Relaxed structures from a DFT study of CH3CC adsorbed on Al/Sc-terminated Al3Sc(111)

They can include metastable forms and reference structures, such as a clean host or a free molecule. Learned potentials proposed many of the starting structures, and made any amorphous part.

A slab (Al48C3H3Sc16), relaxed in rev-vdW-DF2 with the first 32 atoms held:
70
Lattice="11.5808 0 0 -5.7904 10.0292 0 0 0 25" pbc="T T F"
Sc 0 0 6
Al 2.895 0 6
Sc 5.79 0 6
Al 8.686 0 6
Al -1.448 2.507 6
Al 1.448 2.507 6
Al 4.343 2.507 6
Al 7.238 2.507 6
Sc -2.895 5.015 6
Al 0 5.015 6
Sc 2.895 5.015 6
Al 5.79 5.015 6
Al -4.343 7.522 6
Al -1.448 7.522 6
Al 1.448 7.522 6
Al 4.343 7.522 6
Al 1.448 0.836 8.364
Al 4.343 0.836 8.364
Al 7.238 0.836 8.364
Al 10.133 0.836 8.364
Sc 0 3.343 8.364
Al 2.895 3.343 8.364
Sc 5.79 3.343 8.364
Al 8.686 3.343 8.364
Al -1.448 5.85 8.364
Al 1.448 5.85 8.364
Al 4.343 5.85 8.364
Al 7.238 5.85 8.364
Sc -2.895 8.358 8.364
Al 0 8.358 8.364
Sc 2.895 8.358 8.364
Al 5.79 8.358 8.364
Sc 2.895 1.686 10.7
Sc 8.681 1.687 10.698
Al -2.883 6.675 10.709
Sc -0.007 6.686 10.744
Al 2.867 6.681 10.708
Al 4.33 9.22 10.748
Al -0.005 1.686 10.799
Al 5.785 1.716 10.778
Al -1.416 4.156 10.761
Al 1.41 4.158 10.768
Al 4.355 4.159 10.755
Al 7.221 4.16 10.755
Al -4.341 9.212 10.754
Al -1.492 9.18 10.788
Al 1.483 9.178 10.786
Sc 5.781 6.681 10.909
Sc -2.892 5.019 13.036
Sc 2.902 5.033 13.041
Al 4.041 7.742 13.038
Sc 5.787 0.011 13.052
Al -4.074 7.721 13.06
Al 5.792 4.663 13.231
Sc 5.781 9.958 13.173
Al 2.945 0.099 13.264
Al 8.613 0.108 13.269
Al -1.423 2.533 13.27
Al 1.415 2.532 13.277
Al 4.306 2.485 13.266
Al 7.277 2.482 13.261
Al -0.004 4.983 13.262
Al -1.414 7.522 13.303
Al 1.4 7.535 13.317
C 5.762 6.615 13.356
C 5.767 7.836 14.194
C 5.758 7.746 15.708
H 4.858 7.215 16.068
H 6.638 7.186 16.075
H 5.772 8.74 16.186

A slab (Al48C3H3Sc16), relaxed in rev-vdW-DF2 with the first 32 atoms held:
70
Lattice="11.5808 0 0 -5.7904 10.0292 0 0 0 25" pbc="T T F"
Sc 0 0 6
Al 2.895 0 6
Sc 5.79 0 6
Al 8.686 0 6
Al -1.448 2.507 6
Al 1.448 2.507 6
Al 4.343 2.507 6
Al 7.238 2.507 6
Sc -2.895 5.015 6
Al 0 5.015 6
Sc 2.895 5.015 6
Al 5.79 5.015 6
Al -4.343 7.522 6
Al -1.448 7.522 6
Al 1.448 7.522 6
Al 4.343 7.522 6
Al 1.448 0.836 8.364
Al 4.343 0.836 8.364
Al 7.238 0.836 8.364
Al 10.133 0.836 8.364
Sc 0 3.343 8.364
Al 2.895 3.343 8.364
Sc 5.79 3.343 8.364
Al 8.686 3.343 8.364
Al -1.448 5.85 8.364
Al 1.448 5.85 8.364
Al 4.343 5.85 8.364
Al 7.238 5.85 8.364
Sc -2.895 8.358 8.364
Al 0 8.358 8.364
Sc 2.895 8.358 8.364
Al 5.79 8.358 8.364
Sc 2.9 1.658 10.703
Al -1.454 4.169 10.723
Sc 5.797 6.683 10.716
Al 1.449 9.215 10.712
Al 0.005 1.702 10.77
Al 5.783 1.722 10.762
Sc 8.685 1.676 10.758
Al 1.424 4.154 10.786
Al 4.351 4.176 10.757
Al 7.196 4.163 10.765
Al -2.892 6.713 10.76
Sc 0.004 6.678 10.768
Al 2.893 6.731 10.797
Al -4.312 9.166 10.763
Al -1.472 9.174 10.759
Al 4.316 9.178 10.762
Sc 5.789 0.022 13.031
Sc 8.683 5.01 13.037
Sc 5.794 10.01 13.046
Sc 2.895 5.036 13.087
Al 1.448 2.453 13.186
Al 4.368 2.517 13.239
Al 4.381 7.523 13.23
Al -1.474 7.552 13.21
Al 1.437 7.625 13.189
Al -2.894 10.001 13.246
Al -1.423 2.507 13.28
Al 7.212 2.526 13.278
Al -0.057 4.914 13.303
Al 5.801 4.996 13.257
Al -4.304 7.529 13.254
Al 2.903 10 13.266
C 1.202 5.778 14.514
C 2.189 6.503 14.956
H 3.314 7.995 16.03
C 2.716 7.091 16.217
H 3.371 6.359 16.716
H 1.887 7.341 16.899
